Relaxed surfaces of Dy4Ni3Ge (Pmm2)

Miller indices refer to the conventional cell with roughly a = 3.9 Å, b = 4.1 Å, c = 10.3 Å. A slab's termination, or an adsorbate's site, needn't be the most stable one. Unless it was free, the lattice is the bulk crystal's, which may come from another functional.

A (001) slab with H added as an adsorbate (Dy8Ge2HNi6), relaxed in RPBE with the first 8 atoms held:
17
Lattice="3.9638 4.1374 0 -3.9638 4.1374 0 0 0 23.5264" pbc="T T F"
Dy 0 0 6.559
Dy 0 4.137 6.559
Ge -1.982 2.069 7.121
Ge 1.982 2.069 7.121
Ni -1.982 4.137 8.702
Ni 1.982 4.137 8.702
Dy 0 2.069 9.441
Dy 0 6.206 9.441
Dy -2.019 4.148 11.749
Dy 2.019 4.148 11.749
Ni 0 2.095 12.48
Ni 0 6.327 12.632
Ni 0 4.199 13.793
Ni 0 0.024 14.144
Dy -1.896 2.076 14.617
Dy 1.896 2.076 14.617
H 0 0.85 15.552

A (001) slab with H added as an adsorbate (Dy8Ge2HNi6), relaxed in RPBE with the first 8 atoms held:
17
Lattice="3.9638 4.1374 0 -3.9638 4.1374 0 0 0 23.5264" pbc="T T F"
Dy 0 0 6.559
Dy 0 4.137 6.559
Ge -1.982 2.069 7.121
Ge 1.982 2.069 7.121
Ni -1.982 4.137 8.702
Ni 1.982 4.137 8.702
Dy 0 2.069 9.441
Dy 0 6.206 9.441
Dy -2.014 4.137 11.756
Dy 2.014 4.137 11.756
Ni 0 2.034 12.569
Ni 0 6.241 12.569
Ni 0 4.137 13.834
Ni 0 0 14.129
Dy -1.982 2.069 14.639
Dy 1.982 2.069 14.639
H 0 0 15.705
